Relaxed point defects in TaOI2 (C2/m)

Each is one defect in a periodic cell, named by the atoms that it adds and removes. Nearby atoms may have rearranged, and its site needn't be the most stable one. Unless it was free, the lattice is the bulk crystal's, which may come from another functional.

One Ta vacancy (I24O12Ta11, charge -1), loosely relaxed in r2SCAN+rVV10:
47
Lattice="5.7401 -5.7965 7.209 5.7401 5.7965 7.209 -9.7038 -5.7965 7.1771" pbc="T T T"
I 0.924 0.014 4.106
Ta -1.458 -0.007 5.262
O -1.526 -1.916 5.557
Ta -1.55 -3.863 5.663
I -4.16 -3.881 6.538
I 3.534 1.951 6.548
I 3.496 -1.907 6.622
Ta 5.68 -5.284 7.419
I 0.026 -0.041 7.747
I 0.214 -3.877 7.788
I -7.175 -5.852 7.918
O 5.403 4.155 8.391
O 5.329 -3.966 8.611
Ta 5.358 2.337 8.585
O -2.414 -5.869 8.715
Ta -2.391 -3.915 8.667
Ta 5.322 -1.722 8.695
O 5.326 0.097 8.684
O -2.434 -1.974 8.814
Ta -2.517 -0.07 9.173
I 2.975 2.005 10.247
I 2.784 -5.77 10.278
I -4.763 -3.954 10.28
I 2.934 -1.914 10.308
I -4.786 -7.873 10.351
I 6.555 2.001 11.214
I -1.172 -7.873 11.326
I -1.12 -3.984 11.254
I 6.544 -1.948 11.282
I -1.025 -0.11 11.357
O 4.211 -3.893 12.784
O -3.53 -5.904 12.88
Ta -3.525 -3.695 12.877
Ta 4.173 -1.953 12.926
O -3.508 -1.929 12.857
O 4.202 -0.009 12.852
Ta -3.56 -7.721 12.963
O -3.636 -9.864 13.258
I 8.948 -0.038 13.679
I 1.566 -1.994 13.787
I 1.743 -5.836 13.873
I -1.724 -3.868 14.984
I 5.943 -1.996 15.046
I -1.738 -7.728 15.057
Ta 3.331 -2.01 15.919
O 3.302 -3.963 16.042
I 0.862 -5.893 17.547

One Ta vacancy (I24O12Ta11, charge -3), loosely relaxed in r2SCAN+rVV10:
47
Lattice="5.7401 -5.7965 7.209 5.7401 5.7965 7.209 -9.7038 -5.7965 7.1771" pbc="T T T"
I 0.775 0 4.124
Ta -1.548 -3.855 5.685
O -1.575 -1.936 5.742
I 3.519 -1.916 6.526
I 3.52 1.928 6.53
I -4.198 -3.868 6.564
I -7.679 -5.806 7.817
I 0.255 -3.884 7.821
I 0.246 -0.005 7.815
Ta -2.375 -3.861 8.641
Ta 5.335 -1.972 8.623
Ta -2.373 0.002 8.625
Ta 5.337 1.976 8.623
O -2.425 -5.794 8.761
O 5.294 -3.738 8.797
O -2.424 -1.932 8.761
O 5.298 3.742 8.795
O 5.276 0.002 8.879
I -4.794 -7.711 10.258
I -4.793 -3.87 10.259
I 2.844 -5.788 10.387
I 2.89 -1.912 10.353
I 2.897 1.938 10.357
I -1.128 -7.72 11.251
I -1.124 -3.87 11.254
I 6.569 -1.916 11.347
I -1.14 -0.001 11.251
I 6.576 1.919 11.348
O -3.481 -9.666 12.729
O -3.484 -1.922 12.728
O -3.494 -5.794 12.754
Ta 4.19 -5.792 12.828
Ta -3.547 -7.731 12.894
Ta -3.546 -3.857 12.894
Ta 4.186 -1.933 12.891
Ta -3.548 0.002 12.948
O 4.174 0.004 12.936
O 4.162 -3.853 12.95
I 1.541 -5.787 13.79
I 1.538 -1.907 13.775
I 9.466 0.002 13.954
I -1.716 -7.73 14.972
I -1.717 -3.875 14.971
I 5.995 -1.925 15.024
Ta 3.363 -1.931 15.848
O 3.315 -3.859 15.969
I 0.972 -5.786 17.492

One O vacancy (I24O11Ta12, charge +2), relaxed in r2SCAN+rVV10:
47
Lattice="5.7401 -5.7965 7.209 5.7401 5.7965 7.209 -9.7038 -5.7965 7.1771" pbc="T T T"
Ta -0.399 -0.162 1.493
I 0.812 0.034 4.029
O -1.511 -1.928 5.555
Ta -1.573 -3.864 5.721
Ta -1.579 -0.001 5.756
I -4.195 -3.859 6.551
I 3.538 -1.952 6.622
I 3.536 1.943 6.586
I -7.504 -5.759 7.841
I 0.222 -3.867 7.81
I 0.228 -0.01 7.827
Ta -2.4 -3.864 8.659
Ta 5.327 -1.768 8.692
O 5.324 0.006 8.695
Ta 5.338 1.933 8.686
O 5.329 3.861 8.698
O -2.451 -5.796 8.779
O -2.451 -1.932 8.78
I -4.801 -7.72 10.326
I 3.006 -5.744 10.267
I -4.789 -3.859 10.315
I 2.991 -1.979 10.262
I 2.958 1.934 10.27
I 6.545 -1.991 11.227
I -1.166 -7.732 11.298
I -1.161 -3.87 11.282
I -1.17 -0.001 11.301
I 6.582 1.922 11.257
O 4.22 -3.865 12.793
O 4.229 -0.005 12.76
O -3.533 -9.657 12.92
Ta -3.545 -7.718 12.901
O -3.521 -5.796 12.882
Ta -3.538 -3.855 12.894
O -3.52 -1.926 12.886
Ta -3.541 0.006 12.91
Ta 4.16 -1.931 12.958
I 1.537 -5.795 13.774
I 1.539 -1.92 13.77
I 9.286 0.051 13.847
I -1.774 -7.77 15.046
I -1.744 -3.874 15.016
I 5.966 -1.932 15.033
Ta 3.337 -5.797 15.885
Ta 3.336 -1.93 15.882
O 3.288 -3.863 15.992
I 0.944 -5.788 17.545

One O vacancy (I24O11Ta12, charge +4), loosely relaxed in r2SCAN+rVV10:
47
Lattice="5.7401 -5.7965 7.209 5.7401 5.7965 7.209 -9.7038 -5.7965 7.1771" pbc="T T T"
Ta -0.411 -0.166 1.477
I 0.803 0.027 4.017
O -1.516 -1.944 5.56
Ta -1.557 -3.863 5.694
Ta -1.571 0.006 5.761
I 3.538 -1.946 6.606
I 3.622 1.941 6.578
I -4.084 -3.86 6.652
I -7.523 -5.778 7.812
I 0.102 -3.877 7.827
I 0.231 -0.023 7.827
Ta 5.322 -1.762 8.675
O 5.321 0.021 8.678
Ta 5.319 1.934 8.697
O 5.322 3.848 8.681
O -2.462 -5.763 8.894
O -2.458 -1.963 8.891
Ta -2.521 -3.862 9.132
I -4.811 -7.739 10.306
I 3.008 -5.751 10.266
I -5.015 -3.855 10.268
I 2.996 -1.978 10.256
I 2.968 1.934 10.27
I 6.542 -1.98 11.216
I 6.564 1.925 11.243
I -1.143 -7.75 11.307
I -1.146 0.017 11.31
I -0.927 -3.868 11.354
Ta -3.437 -3.865 12.542
O -3.511 -5.766 12.767
O 4.211 -3.865 12.808
O -3.511 -1.954 12.773
O 4.224 0.012 12.763
O -3.554 -9.657 12.927
Ta -3.545 -7.731 12.867
Ta -3.543 0 12.875
Ta 4.169 -1.936 12.961
I 1.559 -5.823 13.803
I 1.561 -1.891 13.796
I 9.283 0.051 13.832
I -1.83 -3.868 14.95
I -1.786 -7.746 15.013
I 5.967 -1.922 15.033
Ta 3.346 -5.79 15.92
Ta 3.343 -1.933 15.918
O 3.318 -3.862 15.955
I 0.936 -5.769 17.522

One O vacancy (I24O11Ta12, charge +1, atomic moments summing to 0.4 μB), loosely relaxed in r2SCAN+rVV10:
47
Lattice="5.7401 -5.7965 7.209 5.7401 5.7965 7.209 -9.7038 -5.7965 7.1771" pbc="T T T"
Ta -0.381 -0.086 1.495
I 0.837 0.023 4.047
O -1.508 -1.931 5.572
Ta -1.57 -3.864 5.721
Ta -1.576 0 5.737
I -4.193 -3.852 6.554
I 3.527 -1.948 6.606
I 3.533 1.933 6.584
I -7.487 -5.768 7.824
I 0.225 -3.873 7.815
I 0.228 -0.012 7.823
Ta -2.399 -3.864 8.663
Ta 5.3 -1.842 8.704
O 5.376 -0.014 8.712
Ta 5.332 1.935 8.686
O 5.266 3.882 8.696
O -2.449 -5.796 8.779
O -2.448 -1.933 8.777
I -4.801 -7.718 10.316
I 2.984 -5.762 10.294
I -4.793 -3.857 10.308
I 2.952 -1.965 10.278
I 2.947 1.923 10.282
I -1.159 -7.729 11.299
I -1.155 -3.873 11.281
I 6.546 -1.957 11.27
I -1.153 -0.006 11.284
I 6.58 1.93 11.267
O 4.222 -3.864 12.807
O 4.222 -0.002 12.78
O -3.516 -9.658 12.854
Ta -3.556 -7.725 12.918
O -3.523 -5.797 12.868
Ta -3.543 -3.859 12.902
O -3.517 -1.927 12.868
Ta 4.166 -1.932 12.95
Ta -3.537 0.007 12.913
I 1.54 -5.794 13.771
I 1.543 -1.922 13.774
I 9.296 0.049 13.827
I -1.78 -7.772 15.037
I -1.747 -3.855 15.014
I 5.969 -1.931 15.035
Ta 3.338 -5.797 15.881
Ta 3.34 -1.932 15.886
O 3.291 -3.864 15.99
I 0.942 -5.793 17.529

One I vacancy (I23O12Ta12, charge +1), loosely relaxed in r2SCAN+rVV10:
47
Lattice="5.7401 -5.7965 7.209 5.7401 5.7965 7.209 -9.7038 -5.7965 7.1771" pbc="T T T"
O -1.427 -1.879 5.589
Ta -1.528 -3.855 5.714
I -4.167 -3.862 6.536
I 3.534 -1.921 6.616
I 3.536 1.931 6.618
I -7.546 -5.8 7.824
I 0.245 -3.852 7.84
I 0.191 -0.005 7.784
Ta 5.229 -5.796 8.502
O -2.451 -5.795 8.742
Ta -2.391 -3.865 8.663
Ta 5.358 -1.937 8.701
Ta 5.358 1.942 8.704
O 5.355 -3.913 8.85
O -2.493 -1.929 8.75
O 5.384 0.002 8.816
O 5.361 3.916 8.861
I -4.8 -7.709 10.295
I 2.937 -5.792 10.315
I -4.801 -3.868 10.299
I 2.974 -1.915 10.321
I 2.974 1.929 10.325
I -1.156 -7.735 11.269
I -1.158 -3.863 11.274
I 6.641 -2.025 11.311
I -1.178 -0.003 11.269
I 6.643 2.013 11.316
O -3.536 -9.661 12.795
O -3.503 -5.794 12.826
O 4.31 -3.915 12.799
O -3.536 -1.927 12.797
O 4.304 0.001 12.844
Ta -3.551 -7.725 12.909
Ta -3.552 -3.863 12.912
Ta 4.212 -1.938 12.921
Ta 4.002 -5.795 13.027
I 1.572 -1.92 13.743
I 9.175 0.007 13.695
I 1.426 -5.79 13.798
I -1.733 -7.761 14.996
I -1.732 -3.842 14.997
I 5.983 -1.957 15.048
Ta 3.278 -5.795 15.906
Ta 3.35 -1.928 15.869
O 3.247 -3.864 15.958
I 0.865 -5.79 17.486
Ta 2.141 -5.794 20.055

One I vacancy (I23O12Ta12, charge +3), loosely relaxed in r2SCAN+rVV10:
47
Lattice="5.7401 -5.7965 7.209 5.7401 5.7965 7.209 -9.7038 -5.7965 7.1771" pbc="T T T"
I 0.918 -0.009 4.1
O -1.55 -1.914 5.516
Ta -1.564 -3.87 5.708
Ta -1.57 -0.001 5.696
I -4.19 -3.865 6.572
I 3.593 -1.969 6.597
I 3.593 1.972 6.595
I 0.227 -3.846 7.803
I 0.214 -0.014 7.799
Ta -2.392 -3.871 8.67
Ta 5.367 -1.942 8.712
O 5.408 -0.003 8.695
Ta 5.372 1.943 8.712
O -2.426 -5.797 8.79
O 5.359 -4.02 8.767
O -2.483 -1.913 8.84
O 5.365 4.013 8.766
Ta 4.913 -5.799 9.192
I -4.769 -7.697 10.35
I -4.766 -3.881 10.344
I 2.972 -1.91 10.27
I 2.97 1.913 10.271
I 2.55 -5.796 10.366
I -1.128 -7.746 11.3
I -1.125 -3.856 11.295
I 6.597 -1.944 11.297
I -1.069 -0.002 11.302
I 6.601 1.929 11.295
O 4.192 -3.886 12.725
O 4.207 -0.002 12.798
O -3.469 -9.813 12.866
Ta -3.499 -7.742 12.906
O -3.462 -5.798 12.941
Ta -3.499 -3.86 12.905
Ta 4.171 -1.927 12.92
O -3.462 -1.781 12.876
I 1.576 -5.788 13.79
I 1.552 -1.924 13.781
I 9.337 0.001 13.819
I -1.712 -7.891 15.016
I -1.708 -3.726 15.019
I 5.967 -1.969 15.01
Ta 3.34 -5.798 15.884
Ta 3.352 -1.929 15.881
O 3.261 -3.886 16.05
I 0.663 -5.784 17.289
Ta 2.104 -5.801 19.492

One I vacancy (I23O12Ta12, charge -1, atomic moments summing to 1.3 μB), loosely relaxed in r2SCAN+rVV10:
47
Lattice="5.7401 -5.7965 7.209 5.7401 5.7965 7.209 -9.7038 -5.7965 7.1771" pbc="T T T"
I 0.836 -0.004 3.961
O -1.559 -1.932 5.614
Ta -1.566 -3.863 5.722
Ta -1.561 0.001 5.683
I -4.198 -3.867 6.575
I 3.516 -1.911 6.566
I 3.519 1.916 6.564
I 0.246 -3.862 7.817
I 0.228 -0.01 7.807
Ta 5.19 -5.801 8.528
Ta -2.396 -3.867 8.678
O 5.374 -3.885 8.707
Ta 5.341 -1.943 8.651
O 5.405 -0.003 8.748
Ta 5.345 1.935 8.652
O 5.378 3.879 8.708
O -2.401 -5.8 8.754
O -2.412 -1.934 8.763
I -4.774 -7.717 10.318
I 2.849 -5.794 10.313
I -4.771 -3.875 10.322
I 2.944 -1.922 10.294
I 2.947 1.929 10.296
I -1.138 -7.741 11.28
I -1.131 -3.866 11.279
I 6.56 -1.947 11.308
I 6.561 1.936 11.312
I -1.196 -0.006 11.379
O 4.18 -3.864 12.822
O 4.186 0 12.84
O -3.474 -9.681 12.915
Ta -3.544 -7.736 12.945
O -3.431 -5.798 12.902
Ta -3.539 -3.858 12.947
O -3.468 -1.914 12.922
Ta 4.172 -1.931 12.929
I 9.069 0.004 13.714
I 1.569 -5.79 13.779
I 1.539 -1.918 13.784
I -1.699 -7.826 15.032
I -1.695 -3.783 15.033
I 5.977 -1.952 15.034
Ta 3.336 -5.8 15.9
Ta 3.347 -1.936 15.887
O 3.327 -3.869 15.972
I 0.904 -5.799 17.461
Ta 2.005 -5.798 20.17

One I vacancy (I23O12Ta12, charge +2, atomic moments summing to 0.7 μB), loosely relaxed in r2SCAN+rVV10:
47
Lattice="5.7401 -5.7965 7.209 5.7401 5.7965 7.209 -9.7038 -5.7965 7.1771" pbc="T T T"
I 0.843 -0.006 4.024
O -1.558 -1.919 5.549
Ta -1.568 -3.868 5.72
I -4.195 -3.878 6.575
I 3.586 -1.942 6.596
I 3.591 1.945 6.597
I 0.223 -3.844 7.806
I 0.202 -0.011 7.807
O 5.419 -3.967 8.68
Ta -2.387 -3.867 8.666
Ta 5.377 -1.943 8.698
O 5.423 -0.004 8.696
Ta 5.381 1.937 8.7
O 5.424 3.959 8.683
O -2.43 -5.797 8.791
O -2.481 -1.918 8.807
Ta 4.998 -5.8 8.927
I -4.766 -7.706 10.346
I 2.686 -5.795 10.335
I -4.766 -3.872 10.346
I 2.974 -1.923 10.275
I 2.977 1.924 10.273
I -1.131 -7.752 11.287
I -1.13 -3.855 11.287
I 6.579 -1.954 11.293
I -1.176 -0.004 11.318
I 6.583 1.939 11.295
O 4.181 -3.881 12.757
O 4.212 -0.002 12.798
Ta -3.494 -7.737 12.918
O -3.444 -5.797 12.949
Ta 4.146 -5.798 12.947
Ta -3.491 -3.859 12.921
Ta 4.17 -1.931 12.928
O -3.459 -9.759 12.955
O -3.45 -1.834 12.966
I 1.514 -5.792 13.771
I 1.543 -1.913 13.78
I 9.187 -0.001 13.771
I -1.684 -7.84 15.027
I -1.681 -3.773 15.033
I 5.96 -1.967 15.018
Ta 3.335 -5.798 15.843
Ta 3.349 -1.932 15.876
O 3.258 -3.88 16.016
I 0.77 -5.786 17.392
Ta 2.038 -5.799 19.752

One interstitial Ta atom (I24O12Ta13, charge +1), loosely relaxed in r2SCAN+rVV10:
49
Lattice="5.7401 -5.7965 7.209 5.7401 5.7965 7.209 -9.7038 -5.7965 7.1771" pbc="T T T"
Ta -0.381 -0.096 1.479
I 0.962 -0.085 4.085
Ta -1.597 -3.883 5.725
O -1.44 -1.972 5.689
Ta -1.603 -0.093 5.712
I -4.214 -3.88 6.568
I 3.524 -1.956 6.584
I 3.522 1.911 6.574
I -7.478 -5.83 7.806
I 0.237 -3.888 7.83
I 0.235 -0.015 7.81
O -2.49 -5.816 8.732
Ta -2.387 -3.881 8.675
O -2.491 -1.947 8.731
Ta 5.36 -1.882 8.689
Ta -2.385 -0.014 8.673
O 5.199 -0.002 8.711
Ta 5.358 1.909 8.68
O 5.203 3.821 8.714
O 5.191 -3.888 8.757
I -4.803 -7.746 10.321
I 2.797 -5.886 10.314
I -4.797 -3.885 10.313
I 2.794 -1.891 10.323
I 2.916 1.912 10.33
Ta 4.75 -3.886 10.806
I -1.149 -7.76 11.267
I -1.147 -3.891 11.264
I 6.693 -1.88 11.3
I -1.148 -0.028 11.262
I 6.587 1.91 11.283
O -3.456 -5.82 12.847
O -3.456 -1.951 12.847
O -3.456 -9.682 12.858
Ta -3.564 -7.752 12.906
Ta -3.557 -3.886 12.905
O 4.308 -3.884 12.854
Ta 4.139 -1.878 12.924
Ta -3.564 -0.02 12.901
O 4.297 0.002 12.9
I 1.529 -5.812 13.773
I 1.536 -1.942 13.768
I 9.261 -0.018 13.797
I -1.735 -7.756 15.006
I -1.727 -3.895 15.009
I 5.977 -1.954 15.018
O 3.249 -3.882 15.931
Ta 3.358 -1.951 15.884
I 0.938 -5.8 17.521

One interstitial Ta atom (I24O12Ta13, charge +3, atomic moments summing to 1.5 μB), relaxed in r2SCAN+rVV10:
49
Lattice="5.7401 -5.7965 7.209 5.7401 5.7965 7.209 -9.7038 -5.7965 7.1771" pbc="T T T"
Ta -0.364 -0.107 1.378
I 0.934 -0.076 4.088
O -1.485 -1.951 5.633
Ta -1.586 -3.883 5.722
Ta -1.62 -0.101 5.818
I -4.197 -3.881 6.562
I 3.535 -1.952 6.56
I 3.538 1.914 6.592
I -7.467 -5.822 7.784
I 0.228 -3.888 7.81
I 0.223 -0.023 7.842
Ta 5.379 -1.873 8.581
O -2.482 -5.819 8.726
Ta -2.394 -3.883 8.681
O -2.484 -1.948 8.727
Ta -2.408 -0.022 8.722
Ta 5.346 1.909 8.68
O 5.228 -3.887 8.803
O 5.243 -0.022 8.767
O 5.243 3.84 8.77
I -4.81 -7.747 10.308
I 2.812 -5.869 10.314
I -4.799 -3.882 10.311
I 2.826 -1.899 10.312
I 2.925 1.913 10.32
Ta 4.748 -3.886 10.805
I -1.132 -7.761 11.266
I -1.151 -3.89 11.263
I 6.681 -1.903 11.296
I -1.137 -0.019 11.268
I 6.575 1.91 11.287
O 4.271 -3.883 12.807
O 4.257 -0.017 12.842
O -3.467 -9.683 12.868
Ta -3.538 -7.747 12.857
O -3.461 -5.822 12.851
Ta -3.549 -3.887 12.898
O -3.464 -1.95 12.852
Ta -3.542 -0.026 12.858
Ta 4.122 -1.867 13.024
I 1.519 -5.812 13.808
I 1.516 -1.947 13.8
I 9.277 -0.01 13.766
I -1.726 -7.754 14.981
I -1.746 -3.887 15.022
I 5.961 -1.966 15.058
O 3.26 -3.883 15.919
Ta 3.334 -1.947 15.928
I 0.92 -5.8 17.517

One interstitial Ta atom (I24O12Ta13, charge +5), loosely relaxed in r2SCAN+rVV10:
49
Lattice="5.7401 -5.7965 7.209 5.7401 5.7965 7.209 -9.7038 -5.7965 7.1771" pbc="T T T"
Ta -0.362 -0.117 1.326
I 0.945 -0.031 4.107
O -1.525 -1.931 5.579
Ta -1.568 -3.88 5.693
Ta -1.625 -0.111 5.87
I -4.182 -3.876 6.548
I 3.539 -1.956 6.547
I 3.543 1.915 6.603
I -7.459 -5.823 7.757
I 0.215 -3.88 7.805
I 0.219 -0.019 7.861
Ta 5.379 -1.86 8.533
O -2.398 -5.823 8.699
Ta -2.414 -3.886 8.686
O -2.403 -1.946 8.7
Ta 5.327 1.909 8.711
Ta -2.435 -0.027 8.76
O 5.284 -0.038 8.816
O 5.282 3.86 8.821
O 5.267 -3.887 8.883
I -4.801 -7.747 10.294
I 2.809 -5.822 10.294
I -4.775 -3.882 10.306
I 2.826 -1.939 10.295
I 2.918 1.91 10.303
Ta 4.747 -3.904 10.805
I -1.139 -7.763 11.283
I -1.168 -3.89 11.272
I 6.676 -1.949 11.318
I -1.145 -0.021 11.283
I 6.581 1.909 11.306
O 4.229 -3.885 12.727
Ta -3.514 -7.744 12.824
Ta -3.513 -0.028 12.819
O 4.215 -0.034 12.796
O -3.55 -9.682 12.898
O -3.543 -5.823 12.876
Ta -3.532 -3.886 12.894
O -3.546 -1.946 12.874
Ta 4.122 -1.855 13.072
I 9.277 -0.005 13.748
I 1.506 -5.808 13.823
I 1.523 -1.946 13.815
I -1.72 -7.754 14.969
I -1.764 -3.888 15.034
I 5.957 -1.969 15.061
O 3.344 -3.886 15.887
Ta 3.308 -1.947 15.964
I 0.934 -5.805 17.506

One interstitial Ta atom (I24O12Ta13, charge -1), loosely relaxed in r2SCAN+rVV10:
49
Lattice="5.7401 -5.7965 7.209 5.7401 5.7965 7.209 -9.7038 -5.7965 7.1771" pbc="T T T"
Ta -0.418 -0.095 1.401
I 0.839 0.011 4.054
O -1.492 -1.934 5.64
Ta -1.561 -3.866 5.722
Ta -1.543 -0.001 5.709
I -4.189 -3.86 6.569
I 3.473 -1.864 6.554
I 3.466 1.934 6.565
I 0.241 -3.875 7.824
I 0.248 -0.014 7.83
I -7.244 -6.189 7.879
Ta 5.33 -1.84 8.61
Ta -2.388 -3.868 8.675
O 5.161 -3.866 8.666
Ta -2.38 -0.003 8.686
Ta 5.276 1.93 8.659
O -2.401 -5.8 8.76
O -2.399 -1.935 8.76
O 5.316 0.057 8.817
O 5.316 3.806 8.814
I -4.759 -7.744 10.31
I 2.932 -5.789 10.32
I -4.808 -3.861 10.258
I 2.934 -1.932 10.318
I 2.889 1.936 10.352
I -1.141 -7.75 11.312
I -1.146 -3.871 11.275
I 6.581 -1.964 11.26
I -1.139 0.005 11.311
I 6.56 1.923 11.307
O -3.472 -5.739 12.794
O -3.468 -1.991 12.799
O 4.248 -0.002 12.848
O -3.66 -9.662 12.868
Ta -3.609 -3.867 12.91
O 4.267 -3.866 12.851
Ta 4.197 -1.935 12.919
Ta -3.57 -7.635 12.992
Ta -3.571 -0.097 12.984
I 1.589 -5.773 13.77
I 1.589 -1.946 13.766
I 9.209 -0.06 13.757
Ta -2.916 -9.665 14.709
I -1.781 -3.862 15.004
I 5.987 -1.932 15.041
I -1.517 -7.341 15.075
Ta 3.36 -1.937 15.896
O 3.358 -3.867 15.97
I 0.982 -5.772 17.52

One interstitial Ta atom (I24O12Ta13, charge +2, atomic moments summing to 0.7 μB), loosely relaxed in r2SCAN+rVV10:
49
Lattice="5.7401 -5.7965 7.209 5.7401 5.7965 7.209 -9.7038 -5.7965 7.1771" pbc="T T T"
Ta -0.377 -0.092 1.43
I 0.935 -0.107 4.087
Ta -1.593 -3.884 5.729
O -1.446 -1.963 5.698
Ta -1.609 -0.092 5.77
I -4.207 -3.88 6.569
I 3.522 -1.949 6.567
I 3.524 1.915 6.575
I -7.477 -5.825 7.804
I 0.233 -3.887 7.833
I 0.235 -0.025 7.839
Ta 5.366 -1.88 8.629
O -2.498 -5.821 8.73
Ta -2.388 -3.885 8.68
O 5.187 -3.883 8.738
O -2.498 -1.95 8.732
Ta -2.39 -0.021 8.697
O 5.205 -0.009 8.7
Ta 5.352 1.912 8.674
O 5.207 3.832 8.704
I -4.804 -7.75 10.308
I 2.82 -5.904 10.313
I -4.794 -3.881 10.314
I 2.826 -1.864 10.31
I 2.921 1.915 10.331
Ta 4.752 -3.882 10.805
I -1.143 -7.759 11.259
I -1.15 -3.892 11.261
I 6.678 -1.864 11.29
I -1.145 -0.02 11.266
I 6.58 1.907 11.277
O -3.449 -5.821 12.845
O -3.45 -1.95 12.848
O -3.453 -9.682 12.863
Ta -3.556 -7.75 12.881
Ta -3.558 -3.886 12.9
O 4.314 -3.886 12.871
Ta -3.558 -0.022 12.887
O 4.293 -0.007 12.908
Ta 4.138 -1.881 12.971
I 1.525 -5.812 13.785
I 1.53 -1.945 13.78
I 9.259 -0.02 13.783
I -1.735 -7.755 15.006
I -1.739 -3.892 15.016
I 5.975 -1.956 15.045
O 3.245 -3.886 15.924
Ta 3.351 -1.952 15.899
I 0.936 -5.805 17.522

One interstitial Ta atom (I24O12Ta13, charge +4, atomic moments summing to 0.7 μB), loosely relaxed in r2SCAN+rVV10:
49
Lattice="5.7401 -5.7965 7.209 5.7401 5.7965 7.209 -9.7038 -5.7965 7.1771" pbc="T T T"
Ta -0.369 -0.122 1.334
I 0.927 -0.069 4.103
O -1.533 -1.941 5.604
Ta -1.575 -3.882 5.722
Ta -1.622 -0.116 5.861
I 3.533 -1.956 6.545
I -4.196 -3.878 6.561
I 3.539 1.915 6.602
I -7.459 -5.82 7.762
I 0.222 -3.885 7.807
I 0.223 -0.017 7.855
Ta 5.375 -1.859 8.539
O -2.379 -5.822 8.732
Ta -2.411 -3.884 8.683
O -2.385 -1.946 8.733
Ta -2.433 -0.026 8.737
Ta 5.333 1.908 8.681
O 5.29 -0.033 8.796
O 5.287 3.85 8.797
O 5.266 -3.886 8.882
I -4.801 -7.748 10.292
I 2.826 -5.857 10.299
I -4.783 -3.884 10.291
I 2.83 -1.905 10.3
I 2.921 1.911 10.308
Ta 4.748 -3.885 10.805
I -1.141 -7.761 11.289
I -1.161 -3.889 11.288
I 6.676 -1.912 11.313
I -1.147 -0.02 11.288
I 6.578 1.909 11.301
O 4.229 -3.885 12.727
Ta -3.515 -7.743 12.84
O -3.561 -5.823 12.843
O -3.565 -1.947 12.844
Ta -3.518 -0.027 12.841
O 4.211 -0.028 12.813
O -3.565 -9.681 12.867
Ta -3.534 -3.885 12.897
Ta 4.126 -1.853 13.065
I 1.509 -5.803 13.814
I 1.515 -1.95 13.813
I 9.272 -0.004 13.755
I -1.712 -7.76 14.969
I -1.75 -3.891 15.02
I 5.968 -1.972 15.064
O 3.359 -3.885 15.919
Ta 3.31 -1.946 15.946
I 0.937 -5.806 17.502

One interstitial O atom (I24O13Ta12, charge -2), loosely relaxed in r2SCAN+rVV10:
49
Lattice="5.7401 -5.7965 7.209 5.7401 5.7965 7.209 -9.7038 -5.7965 7.1771" pbc="T T T"
Ta 0.016 0.013 1.951
I 1.898 -0.041 4.021
O -1.769 -1.9 5.531
Ta -1.635 -3.824 5.671
I -4.255 -3.851 6.544
I 3.58 -1.954 6.649
I 3.587 2.01 6.648
I 0.04 0.03 7.369
I -7.325 -5.774 7.709
I 0.169 -3.789 7.756
Ta -2.429 -3.829 8.637
O -2.484 -1.912 8.738
Ta 5.396 -1.942 8.726
Ta 5.391 1.967 8.729
O -2.447 -5.768 8.754
O 5.536 -3.845 8.85
O 5.372 0.023 8.766
O 5.527 3.889 8.867
I 2.934 -1.901 10.249
I 2.927 1.96 10.246
I -4.756 -7.715 10.301
I -4.766 -3.818 10.302
I 1.856 -5.747 10.379
O 4.75 -5.729 10.806
I -1.105 0.023 11.17
I -1.175 -7.72 11.27
I -1.188 -3.822 11.271
I 6.565 -1.922 11.362
I 6.564 1.937 11.356
Ta 3.741 -5.777 12.452
O -3.46 -9.627 12.842
O -3.497 -5.77 12.824
O 3.962 -3.838 12.766
O -3.461 -1.914 12.838
O 4.124 0.03 12.844
Ta -3.518 -7.711 12.941
Ta -3.522 -3.832 12.938
Ta 4.105 -1.937 12.884
Ta -3.483 0.025 12.958
I 1.482 -1.877 13.759
I 1.377 -5.778 13.874
I 9.462 0.024 14.241
I -1.685 -7.688 15.04
I -1.691 -3.864 15.035
I 5.913 -1.954 14.969
Ta 3.279 -5.768 15.826
Ta 3.315 -1.912 15.848
O 3.257 -3.829 15.946
I 0.901 -5.763 17.615

One interstitial O atom (I24O13Ta12, charge +1, atomic moments summing to 0.7 μB), loosely relaxed in r2SCAN+rVV10:
49
Lattice="5.7401 -5.7965 7.209 5.7401 5.7965 7.209 -9.7038 -5.7965 7.1771" pbc="T T T"
Ta 0.02 0.029 2.119
O -0.953 0.023 3.682
I 1.989 0.007 3.93
O -1.753 -1.861 5.593
Ta -1.629 -3.83 5.678
I -4.23 -3.85 6.557
I 3.579 -1.965 6.644
I 3.574 2.026 6.644
I 0.057 0.022 7.438
I -7.364 -5.779 7.575
I 0.18 -3.79 7.765
Ta -2.414 -3.845 8.645
O -2.494 -1.892 8.74
Ta 5.375 -1.925 8.74
O 5.347 0.025 8.749
Ta 5.375 1.985 8.742
O -2.463 -5.773 8.754
O 5.469 -3.92 8.853
O 5.471 3.968 8.852
I -4.742 -7.732 10.313
I -4.749 -3.797 10.311
I 2.939 -1.906 10.268
I 2.936 1.968 10.266
I 1.887 -5.751 10.406
I -1.102 0.019 11.148
I -1.188 -7.725 11.278
I -1.194 -3.818 11.273
I 6.558 -1.93 11.361
I 6.556 1.962 11.358
Ta 3.705 -5.778 12.451
O -3.463 -9.655 12.836
O 3.987 -3.89 12.804
O -3.467 -1.885 12.836
Ta -3.529 -7.698 12.933
O -3.494 -5.77 12.866
Ta -3.531 -3.84 12.931
Ta 4.114 -1.931 12.888
O 4.151 0.023 12.874
I 1.507 -1.894 13.77
I 1.351 -5.771 13.932
I 9.497 0.027 14.048
I -1.724 -7.719 15.04
I -1.726 -3.836 15.038
I 5.928 -1.967 14.976
Ta 3.331 -5.775 15.862
Ta 3.33 -1.908 15.856
O 3.249 -3.857 15.95
I 0.911 -5.762 17.526
Ta 2.215 -5.769 19.97
